Relaxed structures from a DFT study of randomly placed Fe atoms on Si sites in FeSi2 (P4/mmm); 6.2 per 100 lattice sites, or 9% of the Si sites, begun with parallel moments

They can include metastable forms, forms that only their symmetry keeps from distorting, and reference structures, such as a clean host or a free molecule. Many lattices were held, and may come from another functional. Learned potentials proposed many of the starting structures, and made any amorphous part.

A periodic cell (76 Fe and 116 Si atoms, net moment 21.9 μB), relaxed in PBEsol with the lattice free:
192
Lattice="-2.6238 7.9556 -10.338 2.6736 -7.9686 -10.3611 -13.2592 -2.6592 0.0311" pbc="T T T"
Si -6.529 -1.37 -19.27
Si -3.749 -1.371 -19.304
Si -12.033 -1.342 -19.302
Si -9.228 -1.347 -19.258
Fe -1.29 -1.243 -19.295
Si -1.283 -1.295 -17.059
Fe -6.493 -4.076 -16.976
Fe -6.585 1.283 -16.972
Si -4.068 1.268 -16.96
Si -1.322 1.28 -17.012
Si -11.854 -3.978 -16.936
Si -9.099 -3.995 -16.89
Si -3.944 -1.458 -16.934
Si -11.911 -1.351 -16.936
Si -9.231 -1.358 -16.885
Si -6.591 -1.355 -16.91
Fe 0.009 -2.655 -15.69
Fe -13.208 -2.674 -15.576
Fe -2.544 -2.617 -15.552
Fe -2.607 -0.061 -15.608
Fe -10.554 -0.016 -15.554
Fe -10.559 -5.317 -15.539
Fe -10.56 -2.669 -15.489
Fe -7.903 -2.656 -15.458
Fe -5.272 -2.674 -15.453
Fe -5.259 -0.056 -15.507
Fe -13.213 -0.034 -15.481
Fe -2.612 2.587 -15.517
Fe -7.908 -5.3 -15.37
Fe -7.915 -0.047 -15.397
Fe -7.927 2.642 -15.393
Fe -5.243 2.617 -15.414
Fe -5.262 -5.261 -15.316
Si 1.229 -3.956 -14.178
Si -9.3 -6.616 -14.067
Si -6.589 -6.633 -14.054
Si -12.028 -4.018 -14.106
Si -9.29 -3.988 -14.072
Si -6.597 -3.962 -14.061
Si -3.791 -3.853 -14.064
Fe -1.244 -3.896 -14.053
Si -11.897 -1.358 -14.101
Si -9.25 -1.365 -14.077
Fe -3.825 -1.337 -14.054
Si -1.282 1.135 -14.122
Si -3.894 1.171 -14.092
Si -11.893 1.289 -14.096
Si -9.262 1.295 -14.091
Si -6.574 1.294 -14.116
Si -3.909 3.93 -14.104
Si -1.281 3.906 -14.063
Si -6.575 3.975 -14.093
Fe -1.264 -1.419 -13.991
Si -6.484 -1.348 -14.044
Si -1.324 -6.61 -11.795
Si 1.344 -6.588 -11.828
Si -11.951 -6.442 -11.77
Fe -12.016 -4.001 -11.839
Si -1.322 -3.901 -11.76
Si -3.861 -1.347 -11.803
Si -9.313 1.311 -11.756
Si -6.59 1.308 -11.776
Si -14.536 3.815 -11.772
Si -3.804 3.938 -11.77
Si -6.583 3.954 -11.761
Fe -1.299 3.96 -11.826
Si -9.269 -6.617 -11.716
Si -6.61 -6.642 -11.71
Si -3.934 -6.642 -11.699
Si -9.469 -3.996 -11.73
Si -6.622 -3.999 -11.733
Si -3.931 -3.992 -11.721
Si -11.93 -1.494 -11.713
Si -6.605 -1.354 -11.724
Si -9.293 -1.346 -11.73
Si -1.209 -1.325 -11.717
Si -12.076 1.292 -11.74
Si -3.921 1.312 -11.735
Si -1.324 1.484 -11.737
Si -11.92 3.974 -11.712
Si -9.248 3.968 -11.73
Fe 0.04 -7.967 -10.548
Fe 0.029 -5.282 -10.469
Fe -5.262 5.279 -10.476
Fe -10.595 -7.942 -10.449
Fe -7.966 -2.693 -10.428
Fe -5.272 -2.671 -10.414
Fe -10.609 -0.015 -10.352
Fe -7.952 -0.009 -10.45
Fe -5.262 -0.014 -10.431
Fe -10.606 2.635 -10.38
Fe -7.923 2.619 -10.394
Fe -5.272 2.638 -10.354
Fe -7.908 5.297 -10.361
Fe -7.938 -7.977 -10.311
Fe -5.274 -7.983 -10.344
Fe -2.591 -7.983 -10.302
Fe -7.94 -5.307 -10.322
Fe -5.286 -5.317 -10.304
Fe -2.61 -5.325 -10.312
Fe -2.641 -2.655 -10.26
Fe -2.624 0.006 -10.322
Fe -13.241 5.304 -10.292
Fe -10.572 5.29 -10.32
Fe -2.629 5.311 -10.345
Fe -10.601 -5.321 -10.205
Fe 0.014 -2.675 -10.167
Fe -10.581 -2.647 -10.203
Fe -13.228 -0.014 -10.222
Fe 0.008 0.018 -10.23
Fe -13.236 2.673 -10.217
Fe -2.648 2.66 -10.2
Si -1.122 -6.662 -8.977
Si -6.619 1.171 -8.951
Fe 1.358 -6.751 -8.94
Si -9.259 -6.651 -8.925
Si -3.905 -6.656 -8.873
Si -6.595 -6.621 -8.916
Si 1.348 -4.15 -8.92
Si -11.92 -3.99 -8.884
Si -9.251 -3.988 -8.903
Si -3.957 -3.997 -8.922
Si -1.315 -4.02 -8.911
Si -6.598 -3.841 -8.913
Si -11.875 -1.315 -8.865
Si -9.109 -1.305 -8.903
Si -4.09 -1.33 -8.929
Si -1.342 -1.324 -8.897
Si -14.556 1.337 -8.922
Si -11.884 1.33 -8.894
Si -9.251 1.343 -8.911
Si -3.988 1.323 -8.936
Si -1.311 1.323 -8.9
Si -9.209 3.915 -8.894
Si -6.633 3.916 -8.925
Si -14.694 4.014 -8.909
Si -11.896 3.979 -8.891
Si -3.995 4.12 -8.93
Fe -6.63 -1.333 -8.843
Si -9.26 -6.655 -6.568
Si -6.458 -6.65 -6.569
Si -3.976 -4.161 -6.576
Si -9.251 -3.952 -6.557
Si -6.617 -3.967 -6.552
Si -1.303 -4.036 -6.555
Si 1.344 -4.028 -6.57
Si -6.636 -1.287 -6.579
Si -3.993 -1.349 -6.576
Si -1.333 -1.337 -6.563
Si -14.559 1.339 -6.586
Si -4.038 1.307 -6.582
Si -1.322 1.32 -6.579
Fe -9.251 1.466 -6.62
Si -6.813 1.479 -6.591
Fe -6.729 3.992 -6.636
Si -4.099 3.972 -6.605
Si -11.916 -3.991 -6.547
Si -11.911 -1.299 -6.52
Si -9.26 -1.135 -6.549
Si -11.785 1.351 -6.533
Fe -2.66 2.645 -5.301
Fe -10.58 -5.314 -5.164
Fe -7.937 -5.324 -5.177
Fe -5.289 -2.669 -5.165
Fe -2.648 -2.682 -5.203
Fe 0.014 -2.671 -5.191
Fe -10.582 -2.639 -5.177
Fe -5.303 0.016 -5.166
Fe -5.325 2.659 -5.161
Fe -13.247 -2.654 -5.15
Fe -7.952 -2.655 -5.126
Fe -13.252 0.017 -5.149
Fe -7.938 0.02 -5.06
Fe -2.648 -0.005 -5.144
Fe -10.609 0.019 -5.039
Si -11.903 -4.003 -3.768
Si -1.311 -1.361 -3.792
Si -3.981 -1.311 -3.787
Si -1.329 1.358 -3.81
Si -3.973 1.456 -3.778
Si -9.273 -4.001 -3.746
Si -6.627 -3.977 -3.74
Si -11.923 -1.332 -3.747
Si -9.264 -1.327 -3.719
Si -6.604 -1.316 -3.746
Si -6.598 1.347 -3.699
Si -1.318 -1.346 -1.457
Si -11.911 -1.338 -1.412
Si -9.283 -1.343 -1.365
Si -6.612 -1.324 -1.381
Si -3.992 -1.333 -1.448
Fe -13.252 -2.662 -0.165

A periodic cell (76 Fe and 116 Si atoms, net moment 25.7 μB), relaxed in PBEsol with the lattice free:
192
Lattice="5.266 -5.3043 10.3328 10.6214 7.9738 -0.0381 -5.3453 7.9721 10.3826" pbc="T T T"
Si 9.481 6.635 1.348
Si 4.015 3.971 1.405
Si 6.653 3.989 1.357
Si 1.355 1.174 1.462
Si 3.98 3.952 3.743
Si 6.633 3.951 3.703
Si 9.309 3.969 3.711
Si 3.974 6.643 3.719
Si 6.655 6.643 3.689
Si 9.341 6.642 3.701
Si 9.311 9.298 3.724
Si 3.944 1.213 3.799
Si 1.333 1.311 3.819
Si 1.317 3.977 3.771
Si 12.041 6.651 3.767
Fe 5.329 5.33 5.026
Fe 7.969 5.301 5.008
Fe 5.328 7.962 5.013
Fe 7.971 7.988 5.013
Fe 2.646 5.315 5.065
Fe 7.95 10.625 5.144
Fe 5.282 0.015 5.195
Fe -0.013 2.664 5.182
Fe 2.653 2.673 5.2
Fe 5.291 2.688 5.181
Fe 7.937 2.672 5.166
Fe -0.01 5.324 5.169
Fe 10.6 5.315 5.15
Fe 10.607 7.978 5.155
Fe 2.629 0.026 5.321
Fe 13.241 5.297 5.259
Si 9.251 1.325 6.547
Si 9.269 4.005 6.538
Si 6.632 4.133 6.542
Si 9.148 6.647 6.524
Si 1.472 6.68 6.542
Si 6.634 9.148 6.535
Si 3.97 9.153 6.54
Si 9.273 9.288 6.54
Si 6.633 11.942 6.546
Si 3.988 -1.31 6.642
Si 1.297 1.336 6.623
Si 3.992 1.366 6.613
Si 6.606 1.354 6.574
Si -1.345 4.005 6.576
Si 1.317 4.015 6.561
Si 11.91 3.991 6.574
Si 3.986 4.138 6.553
Fe 6.652 6.642 6.64
Si 11.895 6.643 6.586
Fe 4.078 6.657 6.587
Si -1.281 6.663 6.652
Si 3.968 6.633 8.844
Fe 9.085 6.671 8.785
Fe 4.07 -1.328 8.923
Fe 6.507 -1.323 8.915
Si 6.578 1.187 8.934
Si 9.245 1.347 8.908
Si 11.925 1.313 8.896
Si 1.28 4.005 8.927
Si 3.94 3.961 8.903
Si 6.57 3.97 8.913
Si 11.902 3.998 8.934
Si -1.349 4.057 8.927
Si 14.577 4.116 8.919
Si 9.208 4.151 8.902
Si 6.657 6.646 8.894
Fe -1.296 6.655 8.935
Si 11.841 6.653 8.938
Si 1.173 6.761 8.882
Si 9.199 9.168 8.911
Fe 1.302 9.25 8.873
Si 3.847 9.315 8.894
Si 6.587 9.298 8.904
Si 6.605 11.95 8.895
Si 3.939 11.977 8.919
Si 3.936 1.217 8.962
Si 1.274 1.32 8.976
Si -3.924 6.673 8.962
Si -1.172 9.191 8.955
Fe 2.604 5.328 10.201
Fe 5.245 7.992 10.216
Fe 10.583 -0.002 10.258
Fe -0.065 2.645 10.277
Fe 5.255 2.635 10.316
Fe 2.614 2.656 10.35
Fe 7.915 2.66 10.276
Fe 10.571 2.668 10.289
Fe 13.251 2.665 10.306
Fe -2.687 5.283 10.305
Fe 5.267 5.307 10.261
Fe 2.642 7.948 10.287
Fe -2.657 8.028 10.298
Fe 5.275 10.644 10.266
Fe 7.915 10.635 10.324
Fe 5.298 13.291 10.259
Fe 7.942 -2.676 10.427
Fe 2.584 0.001 10.403
Fe 7.936 0.012 10.416
Fe -0.008 5.308 10.416
Fe 10.555 5.327 10.36
Fe 13.212 5.326 10.362
Fe 10.548 7.977 10.379
Fe -0.027 10.623 10.419
Fe 2.633 10.659 10.351
Fe 2.647 13.292 10.364
Fe 5.285 -2.668 10.505
Fe 5.259 0.006 10.502
Fe 7.873 5.319 10.452
Fe 7.86 8.001 10.481
Fe 0.022 7.957 10.576
Si 9.272 1.343 11.708
Si 11.937 1.332 11.675
Si 6.549 3.979 11.722
Si 9.234 3.987 11.716
Si 11.895 3.997 11.703
Si 14.567 3.965 11.714
Si 3.912 4.148 11.724
Si 9.209 6.655 11.736
Si 11.875 6.655 11.744
Si 6.457 9.343 11.749
Si 9.228 9.337 11.746
Si 3.985 11.863 11.733
Si 6.612 12.075 11.739
Si 6.624 -1.35 11.768
Si 3.919 -1.326 11.775
Si 1.257 1.346 11.764
Si 3.912 1.383 11.786
Si 6.602 1.363 11.752
Si -1.345 3.982 11.762
Si 1.289 3.972 11.767
Si -1.432 6.623 11.765
Si 1.471 6.591 11.822
Fe 3.929 6.708 11.798
Si 6.421 6.672 11.753
Fe 3.944 9.178 11.823
Si -1.321 9.293 11.829
Si 1.441 9.295 11.788
Fe -3.876 6.652 11.914
Fe 1.247 4.008 14.035
Si 11.896 4.024 14.036
Fe -1.512 6.629 14.037
Si 3.915 -1.307 14.121
Si 3.902 1.368 14.143
Si 6.555 1.354 14.08
Si 1.253 1.498 14.124
Si 3.735 4.03 14.086
Si 6.522 4.02 14.076
Si 9.24 4.012 14.055
Si -1.276 4.133 14.125
Si 3.859 6.69 14.067
Si 6.546 6.664 14.102
Si 9.23 6.652 14.093
Si 11.882 6.678 14.092
Si 3.902 9.262 14.097
Si 6.555 9.314 14.11
Si 9.227 9.348 14.111
Si 6.602 11.984 14.128
Si 1.115 6.53 14.16
Si 1.266 9.277 14.159
Fe 7.904 2.687 15.364
Fe 2.587 0.018 15.512
Fe 5.241 2.683 15.48
Fe 5.233 5.333 15.468
Fe 7.914 5.321 15.506
Fe 10.571 5.307 15.516
Fe 7.912 7.982 15.505
Fe 10.56 7.981 15.473
Fe 5.252 10.631 15.533
Fe 7.904 10.642 15.497
Fe -0.093 2.664 15.608
Fe 2.597 2.667 15.612
Fe 2.575 5.349 15.604
Fe 2.579 7.973 15.563
Fe 5.26 7.985 15.561
Fe -0.087 5.323 15.666
Si 1.274 1.334 16.946
Si 1.268 3.999 16.945
Si 3.936 4.021 16.938
Si 6.568 3.986 16.921
Si 3.924 6.642 16.948
Si 6.571 6.626 16.907
Si 9.236 6.627 16.893
Si 6.591 9.308 16.922
Si 9.232 9.298 16.91
Si -1.392 3.985 17.005
Si 1.239 6.661 17.046
Si 1.28 4.155 19.296
Si 6.529 6.544 19.265
Si 3.763 6.612 19.315
Si 9.237 9.337 19.261
Fe -0.047 2.693 20.61

A periodic cell (76 Fe and 116 Si atoms, net moment 26.4 μB), relaxed in PBEsol with the lattice free:
192
Lattice="-10.6141 -5.3034 0.0382 5.3376 -7.9439 -10.361 5.2838 -7.9809 10.362" pbc="T T T"
Fe 5.292 -7.979 -10.346
Si 3.843 -9.294 -8.985
Si -3.977 -11.964 -8.869
Si -1.306 -11.952 -8.899
Fe 1.36 -9.397 -8.817
Fe 1.308 -11.765 -6.695
Fe -3.938 -11.951 -6.601
Si 3.933 -11.901 -6.615
Si 4.004 -9.261 -6.6
Si 1.382 -6.607 -6.615
Si 4.184 -6.619 -6.63
Si -1.316 -14.546 -6.505
Si -3.96 -14.419 -6.527
Si -1.37 -11.92 -6.527
Si -3.961 -9.409 -6.51
Si -1.31 -9.297 -6.533
Si 1.349 -9.334 -6.54
Fe 0.023 -7.926 -5.251
Fe 2.71 -7.922 -5.281
Fe 2.691 -13.207 -5.228
Fe 5.346 -13.238 -5.166
Fe 5.333 -10.576 -5.214
Fe -2.622 -7.947 -5.175
Fe 2.683 -5.304 -5.173
Fe -2.62 -15.89 -5.109
Fe 0.026 -13.214 -5.143
Fe -0.013 -10.598 -5.083
Fe 2.714 -10.595 -5.123
Fe 0.021 -5.296 -5.141
Fe -2.609 -13.261 -5.004
Fe -5.292 -10.592 -5.046
Fe -2.609 -10.587 -5.016
Fe 5.318 -7.95 -5.038
Si -1.275 -17.328 -3.764
Si 3.94 -14.604 -3.759
Si 1.375 -11.942 -3.752
Si 4.03 -11.936 -3.781
Si 6.658 -11.922 -3.787
Si 1.367 -6.724 -3.768
Si -1.312 -6.613 -3.766
Si 1.362 -3.979 -3.771
Si -3.952 -14.589 -3.704
Si -1.138 -14.598 -3.704
Si -3.961 -11.908 -3.701
Si -1.293 -11.938 -3.685
Fe 1.35 -9.267 -3.694
Si -6.604 -9.214 -3.669
Si -3.946 -9.231 -3.705
Si -1.21 -9.215 -3.696
Si 3.912 -9.245 -3.738
Si -3.972 -6.608 -3.722
Si 3.981 -6.592 -3.737
Fe 1.486 -14.573 -3.595
Fe 3.917 -17.286 -1.536
Fe 3.881 -14.731 -1.51
Si 6.446 -14.658 -1.468
Si 9.232 -14.631 -1.453
Fe -3.998 -6.64 -1.46
Si -1.29 -17.286 -1.404
Si 1.45 -17.285 -1.354
Si -3.975 -14.605 -1.37
Si -1.274 -14.619 -1.364
Si 3.943 -12.128 -1.433
Si 1.339 -11.987 -1.364
Si 6.627 -11.98 -1.417
Fe -6.64 -9.264 -1.416
Si -1.362 -9.287 -1.353
Si 1.319 -9.304 -1.417
Si 3.966 -9.292 -1.405
Si -4.146 -9.133 -1.369
Si -6.496 -6.761 -1.387
Si -9.288 -6.633 -1.372
Si -1.489 -6.644 -1.412
Si 1.314 -6.65 -1.404
Si 3.961 -6.498 -1.389
Si -4.034 -4.191 -1.436
Si -1.306 -4.002 -1.425
Si 1.47 -3.984 -1.41
Si 1.458 -14.658 -1.311
Si -1.314 -11.966 -1.346
Si -3.988 -11.934 -1.348
Fe -2.693 -2.688 -0.197
Fe 7.892 -15.956 -0.087
Fe -2.638 -15.944 -0.056
Fe 7.93 -13.307 -0.101
Fe 5.289 -10.651 -0.106
Fe 0.003 -5.306 -0.058
Fe 0.004 -15.966 0.048
Fe 5.255 -15.975 0.05
Fe 5.284 -13.324 -0.028
Fe -2.658 -10.626 0.004
Fe 2.673 -10.645 0.003
Fe 2.665 -7.957 0.013
Fe 5.313 -7.982 0.002
Fe -0.007 -7.949 0
Fe -7.972 -5.338 -0.024
Fe -0.018 -2.656 -0.012
Fe -0.02 -18.585 0.052
Fe -2.65 -13.292 0.065
Fe 0.011 -13.289 0.054
Fe -5.292 -10.628 0.115
Fe 0.004 -10.625 0.05
Fe -2.655 -7.974 0.104
Fe -7.983 -7.937 0.124
Fe -5.336 -5.322 0.113
Fe -2.644 -5.302 0.109
Fe 2.641 -5.318 0.124
Fe 2.639 -18.615 0.163
Fe 2.669 -16.003 0.186
Fe 2.669 -13.284 0.159
Fe -5.326 -7.947 0.22
Si -3.985 -14.779 1.431
Si -1.317 -14.637 1.428
Si 3.996 -14.631 1.428
Si 6.632 -14.63 1.385
Si 9.246 -14.625 1.354
Si -3.97 -11.979 1.439
Si -1.325 -11.95 1.438
Si 1.368 -11.946 1.442
Si -1.321 -9.287 1.419
Si 1.348 -9.289 1.382
Si 3.994 -9.313 1.385
Si 3.999 -6.651 1.433
Si -1.314 -6.618 1.421
Si 1.306 -6.634 1.41
Si -1.335 -3.956 1.377
Si 1.293 -3.968 1.41
Si -3.984 -3.882 1.39
Si -1.476 -17.297 1.459
Si 1.291 -17.297 1.503
Si 4.091 -17.329 1.471
Si 1.329 -14.64 1.465
Si 4.134 -11.957 1.451
Fe 6.625 -12.006 1.509
Si -6.649 -9.286 1.462
Si -3.967 -9.304 1.452
Si -9.339 -6.619 1.468
Si -6.677 -6.602 1.497
Si -3.978 -6.598 1.457
Si -1.325 -9.258 3.749
Si 1.331 -9.278 3.726
Si 4 -9.314 3.75
Si 1.311 -6.61 3.748
Si -1.337 -17.261 3.838
Si -3.966 -14.611 3.787
Si -1.339 -14.614 3.789
Si 1.322 -14.633 3.808
Si 3.985 -14.587 3.781
Si -3.97 -11.928 3.777
Si -1.345 -11.927 3.788
Si 1.351 -11.941 3.776
Si 3.986 -11.943 3.802
Si 6.639 -11.946 3.777
Si -6.634 -9.255 3.797
Si -3.982 -9.252 3.763
Si -1.312 -6.6 3.769
Si 4.011 -6.616 3.78
Si -4 -6.508 3.797
Si 1.298 -3.926 3.768
Fe 0.013 -10.584 5.048
Fe 2.662 -7.967 5.049
Fe -5.276 -13.263 5.146
Fe -0.007 -13.259 5.094
Fe -2.672 -10.576 5.131
Fe -5.301 -7.935 5.144
Fe -2.644 -7.931 5.053
Fe 2.649 -5.281 5.073
Fe -2.649 -15.9 5.242
Fe -0.004 -15.923 5.205
Fe 2.645 -13.264 5.201
Fe -2.661 -13.244 5.157
Fe -5.27 -10.582 5.159
Fe 2.651 -10.601 5.232
Fe 5.296 -10.602 5.201
Fe 0.015 -7.936 5.173
Si 1.304 -9.269 6.548
Si -3.963 -14.58 6.612
Si -1.295 -14.421 6.632
Si -3.958 -11.89 6.622
Si 1.182 -11.934 6.574
Si 3.963 -11.931 6.589
Si -1.313 -9.32 6.562
Si 3.984 -9.151 6.578
Si -3.935 -9.103 6.62
Si 1.45 -6.637 6.56
Fe 3.994 -6.635 6.639
Fe -1.332 -11.814 6.721
Si 1.138 -9.337 8.921
Si 3.929 -9.305 8.913
Si -4.048 -11.969 9.02
Si -1.413 -11.901 8.987
Fe -0.046 -10.676 10.326

A periodic cell (64 Fe and 128 Si atoms), relaxed in PBEsol with the lattice free:
192
Lattice="-2.6773 8.0406 -10.2251 2.6794 -8.0268 -10.2148 -13.3879 -2.6766 0.0032" pbc="T T T"
Si -12.047 -1.321 -19.048
Si -9.369 -1.322 -19.049
Si -6.691 -1.322 -19.049
Si -4.014 -1.322 -19.049
Si -1.336 -1.322 -19.049
Si -12.048 -4.007 -16.716
Si -9.37 -4.008 -16.716
Si -6.693 -4.008 -16.716
Si -12.048 -1.33 -16.718
Si -9.371 -1.33 -16.718
Si -6.693 -1.33 -16.718
Si -4.015 -1.33 -16.718
Si -1.337 -1.331 -16.719
Si -6.693 1.348 -16.72
Si -4.016 1.348 -16.72
Si -1.338 1.347 -16.721
Fe -10.709 -5.345 -15.325
Fe -8.031 -5.345 -15.325
Fe -10.709 -2.667 -15.326
Fe -8.031 -2.667 -15.327
Fe -5.354 -2.668 -15.327
Fe -2.676 -2.668 -15.327
Fe 0.002 -2.668 -15.327
Fe -13.387 0.011 -15.328
Fe -10.709 0.011 -15.328
Fe -8.032 0.011 -15.329
Fe -5.354 0.01 -15.329
Fe -2.676 0.01 -15.329
Fe 0.001 0.01 -15.329
Fe -5.354 2.688 -15.331
Fe -2.677 2.688 -15.331
Si -12.047 -6.681 -13.935
Si -9.369 -6.681 -13.935
Si -6.692 -6.681 -13.935
Si -12.047 -4.003 -13.937
Si -9.369 -4.003 -13.937
Si -6.692 -4.003 -13.937
Si -4.014 -4.004 -13.938
Si -1.337 -4.004 -13.938
Si -12.048 -1.325 -13.938
Si -9.37 -1.325 -13.939
Si -6.692 -1.325 -13.939
Si -4.014 -1.326 -13.939
Si -1.337 -1.326 -13.94
Si -14.725 1.353 -13.94
Si -12.048 1.353 -13.94
Si -9.37 1.353 -13.94
Si -6.692 1.352 -13.941
Si -4.015 1.352 -13.941
Si -1.337 1.352 -13.941
Si -6.693 4.03 -13.943
Si -4.015 4.03 -13.943
Si -9.37 -6.689 -11.604
Si -6.693 -6.689 -11.605
Si -4.015 -6.689 -11.605
Si -1.337 -6.69 -11.605
Si 1.34 -6.69 -11.605
Si -12.048 -4.011 -11.606
Si -9.37 -4.011 -11.606
Si -6.693 -4.011 -11.607
Si -4.015 -4.011 -11.607
Si -1.338 -4.012 -11.607
Si 1.34 -4.012 -11.607
Si -12.048 -1.333 -11.608
Si -9.371 -1.333 -11.608
Si -6.693 -1.333 -11.608
Si -4.015 -1.333 -11.609
Si -1.338 -1.334 -11.609
Si -12.049 1.345 -11.609
Si -9.371 1.345 -11.61
Si -6.693 1.345 -11.61
Si -4.016 1.344 -11.61
Si -1.338 1.344 -11.611
Si -14.726 4.023 -11.611
Si -12.049 4.023 -11.611
Si -9.371 4.023 -11.611
Si -6.693 4.022 -11.612
Si -4.016 4.022 -11.612
Si -1.338 4.022 -11.612
Fe -10.709 -8.026 -10.213
Fe -8.031 -8.026 -10.213
Fe -5.353 -8.026 -10.213
Fe -2.676 -8.027 -10.214
Fe 0.002 -8.027 -10.214
Fe -10.709 -5.348 -10.215
Fe -8.031 -5.348 -10.215
Fe -5.354 -5.349 -10.215
Fe -2.676 -5.349 -10.216
Fe 0.002 -5.349 -10.216
Fe -10.709 -2.67 -10.217
Fe -8.032 -2.671 -10.217
Fe -5.354 -2.671 -10.217
Fe -2.676 -2.671 -10.218
Fe 0.001 -2.671 -10.218
Fe -13.387 0.008 -10.218
Fe -10.709 0.008 -10.218
Fe -8.032 0.007 -10.219
Fe -5.354 0.007 -10.219
Fe -2.676 0.007 -10.219
Fe 0.001 0.007 -10.219
Fe -13.387 2.686 -10.22
Fe -10.71 2.685 -10.22
Fe -8.032 2.685 -10.22
Fe -5.354 2.685 -10.221
Fe -2.677 2.685 -10.221
Fe -13.388 5.363 -10.221
Fe -10.71 5.363 -10.222
Fe -8.032 5.363 -10.222
Fe -5.355 5.363 -10.222
Fe -2.677 5.362 -10.223
Si -12.047 -6.684 -8.825
Si -9.369 -6.684 -8.825
Si -6.692 -6.684 -8.825
Si -4.014 -6.684 -8.826
Si -1.337 -6.685 -8.826
Si 1.341 -6.685 -8.826
Si -12.047 -4.006 -8.827
Si -9.37 -4.006 -8.827
Si -6.692 -4.006 -8.827
Si -4.014 -4.007 -8.828
Si -1.337 -4.007 -8.828
Si -12.048 -1.328 -8.829
Si -9.37 -1.329 -8.829
Si -6.692 -1.329 -8.829
Si -4.015 -1.329 -8.829
Si -1.337 -1.329 -8.83
Si -14.725 1.35 -8.83
Si -12.048 1.35 -8.83
Si -9.37 1.349 -8.831
Si -6.693 1.349 -8.831
Si -4.015 1.349 -8.831
Si -1.337 1.349 -8.831
Si -14.726 4.028 -8.832
Si -12.048 4.028 -8.832
Si -9.37 4.027 -8.832
Si -6.693 4.027 -8.833
Si -4.015 4.027 -8.833
Si -9.371 -6.692 -6.494
Si -6.693 -6.693 -6.495
Si -12.049 -4.014 -6.496
Si -9.371 -4.015 -6.496
Si -6.694 -4.015 -6.497
Si -4.016 -4.015 -6.497
Si -1.338 -4.015 -6.497
Si 1.339 -4.015 -6.497
Si -12.049 -1.337 -6.498
Si -9.371 -1.337 -6.498
Si -6.694 -1.337 -6.498
Si -4.016 -1.337 -6.499
Si -1.339 -1.338 -6.499
Si -12.049 1.341 -6.5
Si -9.372 1.341 -6.5
Si -6.694 1.341 -6.5
Si -4.017 1.34 -6.5
Si -1.339 1.34 -6.501
Si -6.694 4.019 -6.502
Si -4.017 4.018 -6.502
Si -1.339 4.018 -6.502
Fe -10.71 -5.352 -5.105
Fe -8.032 -5.352 -5.105
Fe -5.354 -5.352 -5.105
Fe -10.71 -2.674 -5.107
Fe -8.032 -2.674 -5.107
Fe -5.355 -2.675 -5.107
Fe -2.677 -2.675 -5.107
Fe 0.001 -2.675 -5.108
Fe -13.388 0.004 -5.108
Fe -10.71 0.004 -5.108
Fe -8.033 0.003 -5.109
Fe -5.355 0.003 -5.109
Fe -2.677 0.003 -5.109
Fe 0 0.003 -5.109
Fe -8.033 2.681 -5.11
Fe -5.355 2.681 -5.111
Fe -2.678 2.681 -5.111
Si -12.048 -4.01 -3.717
Si -9.37 -4.01 -3.717
Si -6.693 -4.01 -3.717
Si -12.048 -1.332 -3.719
Si -9.371 -1.332 -3.719
Si -6.693 -1.333 -3.719
Si -4.015 -1.333 -3.719
Si -1.338 -1.333 -3.72
Si -6.693 1.345 -3.721
Si -4.016 1.345 -3.721
Si -1.338 1.345 -3.721
Si -12.049 -1.34 -1.388
Si -9.372 -1.34 -1.388
Si -6.694 -1.34 -1.388
Si -4.016 -1.341 -1.389
Si -1.339 -1.341 -1.389
Fe 0 0 0.001
